Relaxed structures: Pnma SnSe(100) on I41/amd YVO4(110)

5 cells of SnSe(100) on 3 of YVO4(110), with [01-1] along [1-1-1]; the film is strained by +4.6% and −4.5% in the plane and +0.3% along its normal. The learned potential PET-MAD placed the film on the substrate, for up to three pairs of terminations. DFT then relaxed up to 6 Å on each side of the interface, with the rest of the substrate held and the rest of the film rigid, and the same atoms of each slab alone.

The interface (96 O, 40 Se, 40 Sn, 24 V and 24 Y atoms), relaxed in r2SCAN+rVV10:
224
Lattice="5.9249 0 0 -1.8532 15.9824 0 0 0 56" pbc="T T F"
O 4.651 4.115 6.842
O 2.059 9.442 6.842
O -0.534 14.77 6.842
O 4.615 1.211 6.85
O 2.023 6.539 6.85
O -0.57 11.866 6.85
V 4.628 2.665 7.713
V 2.035 7.992 7.713
V -0.558 13.32 7.713
Y 2.96 0.001 7.942
Y 0.367 5.328 7.942
Y 3.699 10.655 7.942
O 3.195 2.297 8.663
O 0.129 3.033 8.673
O 0.602 7.624 8.663
O 3.461 8.361 8.673
O 3.934 12.952 8.663
O 0.868 13.688 8.673
O 1.379 0.421 9.434
O 1.947 4.912 9.44
O 4.711 5.749 9.434
O -0.646 10.239 9.44
O 2.119 11.076 9.434
O 2.687 15.567 9.44
Y 1.666 2.664 10.298
Y -0.927 7.992 10.298
Y 2.405 13.319 10.298
V 0 0.001 10.351
V 3.332 5.328 10.351
V 0.739 10.656 10.351
O 5.728 1.411 11.272
O 3.533 3.914 11.265
O 3.136 6.738 11.272
O 0.941 9.241 11.265
O 0.543 12.066 11.272
O -1.652 14.569 11.265
O 2.764 1.415 11.919
O 0.569 3.912 11.921
O 0.172 6.742 11.919
O 3.901 9.239 11.921
O 3.504 12.07 11.919
O 1.309 14.567 11.921
V 2.962 0 12.851
Y 4.628 2.664 12.851
V 0.37 5.327 12.851
Y 2.036 7.991 12.851
V 3.702 10.655 12.851
Y -0.557 13.319 12.851
O 4.33 0.435 13.78
O 4.927 4.892 13.78
O 1.737 5.763 13.78
O 2.334 10.22 13.78
O -0.855 11.09 13.78
O -0.259 15.547 13.78
O 0.298 2.228 14.434
O 3.034 3.099 14.434
O 3.631 7.556 14.434
O 0.441 8.427 14.434
O 1.038 12.883 14.434
O 3.773 13.754 14.434
Y 0 0 15.363
V 1.666 2.664 15.363
Y 3.332 5.327 15.363
V -0.927 7.991 15.363
Y 0.739 10.655 15.363
V 2.406 13.319 15.363
O 1.873 1.244 16.291
O 1.459 4.084 16.291
O -0.72 6.571 16.291
O 4.791 9.412 16.291
O 2.613 11.898 16.291
O 2.198 14.739 16.291
O 4.836 1.244 16.945
O 4.421 4.084 16.945
O 2.243 6.571 16.945
O 1.829 9.412 16.945
O -0.35 11.898 16.945
O -0.764 14.739 16.945
Y 2.962 0 17.874
V 4.628 2.664 17.874
Y 0.37 5.327 17.874
V 2.036 7.991 17.874
Y 3.702 10.655 17.874
V -0.557 13.319 17.874
O 3.261 2.228 18.803
O 0.071 3.099 18.803
O 0.668 7.556 18.803
O 3.404 8.427 18.803
O 4 12.883 18.803
O 0.811 13.754 18.803
O 1.368 0.435 19.457
O 1.964 4.892 19.457
O 4.7 5.763 19.457
O -0.628 10.22 19.457
O 2.107 11.09 19.457
O 2.704 15.547 19.457
V 0 0 20.386
Y 1.666 2.664 20.386
V 3.332 5.327 20.386
Y -0.927 7.991 20.386
V 0.739 10.655 20.386
Y 2.406 13.319 20.386
O 5.721 1.415 21.314
O 3.535 3.911 21.313
O 3.13 6.744 21.312
O 0.943 9.24 21.315
O 0.533 12.068 21.319
O -1.65 14.57 21.32
O 2.755 1.405 21.98
O 0.578 3.913 21.956
O 0.163 6.739 21.956
O 3.908 9.253 21.971
O 3.494 12.072 21.982
O 1.31 14.572 21.984
Y 4.63 2.659 22.901
V 0.373 5.328 22.876
Y 2.042 7.994 22.906
V 3.701 10.659 22.905
Y -0.564 13.322 22.932
V 1.105 15.981 22.914
O 4.339 0.42 23.832
O 4.922 4.896 23.794
O 1.753 5.754 23.786
O 2.324 10.236 23.824
O -0.848 11.079 23.829
O -0.275 15.565 23.838
O 0.224 2.253 24.529
O 3.087 3.085 24.499
O 3.591 7.575 24.5
O 0.526 8.386 24.529
O 0.973 12.929 24.545
O 3.827 13.722 24.558
Y 3.338 5.335 25.296
Y 0.733 10.638 25.34
Y 5.917 0.013 25.363
V 1.66 2.697 25.415
V -0.905 7.952 25.434
V 2.392 13.328 25.478
O 1.764 1.283 26.331
O 1.584 4.159 26.272
O 5.052 6.489 26.297
O -0.987 9.364 26.338
O 2.431 11.888 26.364
O 2.355 14.779 26.36
Sn 2.897 0.896 28.813
Sn 0.341 4.274 28.779
Se 5.858 0.496 28.927
Sn 3.639 7.476 28.889
Sn 1.038 10.693 28.87
Sn 3.873 13.682 28.882
Se 3.044 3.734 29.055
Se 0.42 7.048 29.174
Se 1.018 13.412 29.198
Se 3.706 10.235 29.253
Se 0.146 3.771 31.506
Se 3.387 6.952 31.542
Se 0.701 10.192 31.501
Se 2.907 0.613 31.578
Se 3.929 13.415 31.591
Sn 0.14 0.998 31.702
Sn 3.34 4.145 31.761
Sn 0.673 7.388 31.858
Sn 3.912 10.626 31.939
Sn 1.133 13.824 31.911
Sn 4.074 1.923 34.58
Sn 1.333 5.12 34.58
Sn 4.518 8.316 34.58
Sn 1.777 11.513 34.58
Sn -0.964 14.709 34.58
Se 1.364 2.314 34.917
Se 4.549 5.51 34.917
Se 1.808 8.707 34.917
Se -0.933 11.903 34.917
Se 2.252 15.1 34.917
Se 4.328 2.311 37.302
Se 1.588 5.507 37.302
Se 4.772 8.704 37.302
Se 2.031 11.9 37.302
Se -0.709 15.097 37.302
Sn 1.111 1.921 37.639
Sn 4.295 5.118 37.639
Sn 1.555 8.314 37.639
Sn -1.186 11.511 37.639
Sn 1.998 14.707 37.639
Sn 3.199 1.112 40.341
Sn 0.459 4.308 40.341
Sn 3.643 7.505 40.341
Sn 0.902 10.701 40.341
Sn 4.087 13.898 40.341
Se -0.02 0.727 40.677
Se 3.165 3.923 40.677
Se 0.424 7.12 40.677
Se 3.608 10.316 40.677
Se 0.868 13.513 40.677
Se 2.946 0.721 43.062
Se 0.205 3.917 43.062
Se 3.389 7.114 43.062
Se 0.649 10.31 43.062
Se 3.833 13.507 43.062
Sn 0.238 1.108 43.399
Sn 3.423 4.304 43.399
Sn 0.682 7.501 43.399
Sn 3.866 10.697 43.399
Sn 1.126 13.894 43.399
Sn 4.056 2.061 46.142
Sn 1.316 5.258 46.142
Sn 4.5 8.454 46.142
Sn 1.759 11.65 46.142
Sn -0.981 14.847 46.142
Se 1.326 2.456 46.459
Se 4.51 5.653 46.459
Se 1.77 8.849 46.459
Se -0.971 12.046 46.459
Se 2.214 15.242 46.459
Se 4.296 2.462 48.836
Se 1.555 5.658 48.836
Se 4.74 8.855 48.836
Se 1.999 12.051 48.836
Se -0.741 15.248 48.836
Sn 1.123 2.057 49.156
Sn 4.307 5.254 49.156
Sn 1.567 8.45 49.156
Sn -1.174 11.647 49.156
Sn 2.011 14.843 49.156

The strained slab of Pnma SnSe(100) alone (40 Se and 40 Sn atoms), relaxed in r2SCAN+rVV10:
80
Lattice="5.9249 0 0 -1.8532 15.9824 0 0 0 33.6" pbc="T T F"
Sn 3.111 0.994 6.661
Sn 0.371 4.19 6.66
Sn 3.556 7.387 6.66
Sn 0.814 10.583 6.66
Sn 3.997 13.78 6.66
Se -0.044 0.575 6.952
Se 3.141 3.771 6.952
Se 0.401 6.967 6.952
Se 3.585 10.164 6.952
Se 0.842 13.36 6.953
Se 2.917 0.581 9.337
Se 0.177 3.777 9.336
Se 3.361 6.974 9.336
Se 0.62 10.171 9.336
Se 3.804 13.367 9.336
Sn 0.178 0.983 9.649
Sn 3.364 4.18 9.649
Sn 0.623 7.376 9.649
Sn 3.807 10.573 9.649
Sn 1.066 13.77 9.649
Sn 4.006 1.929 12.387
Sn 1.266 5.126 12.387
Sn 4.45 8.322 12.387
Sn 1.71 11.519 12.387
Sn -1.031 14.715 12.387
Se 1.297 2.32 12.725
Se 4.481 5.516 12.725
Se 1.741 8.713 12.725
Se -1 11.909 12.725
Se 2.184 15.106 12.725
Se 4.261 2.317 15.11
Se 1.52 5.513 15.11
Se 4.705 8.71 15.11
Se 1.964 11.906 15.11
Se -0.777 15.103 15.11
Sn 1.044 1.927 15.447
Sn 4.228 5.124 15.447
Sn 1.487 8.32 15.447
Sn -1.253 11.517 15.447
Sn 1.931 14.713 15.447
Sn 3.132 1.118 18.148
Sn 0.391 4.314 18.148
Sn 3.575 7.511 18.148
Sn 0.835 10.707 18.148
Sn 4.019 13.904 18.148
Se 5.838 0.733 18.484
Se 3.097 3.929 18.484
Se 0.357 7.126 18.484
Se 3.541 10.322 18.484
Se 0.8 13.519 18.484
Se 2.878 0.727 20.869
Se 0.137 3.923 20.869
Se 3.322 7.12 20.869
Se 0.581 10.316 20.869
Se 3.765 13.513 20.869
Sn 0.171 1.114 21.206
Sn 3.355 4.31 21.206
Sn 0.615 7.507 21.206
Sn 3.799 10.703 21.206
Sn 1.058 13.9 21.206
Sn 3.989 2.067 23.95
Sn 1.248 5.264 23.95
Sn 4.433 8.46 23.95
Sn 1.692 11.657 23.95
Sn -1.048 14.853 23.95
Se 1.259 2.462 24.267
Se 4.443 5.659 24.267
Se 1.703 8.855 24.267
Se -1.038 12.052 24.267
Se 2.146 15.248 24.267
Se 4.229 2.468 26.643
Se 1.488 5.665 26.643
Se 4.672 8.861 26.643
Se 1.932 12.058 26.643
Se -0.809 15.254 26.643
Sn 1.056 2.063 26.964
Sn 4.24 5.26 26.964
Sn 1.499 8.456 26.964
Sn -1.241 11.653 26.964
Sn 1.943 14.849 26.964
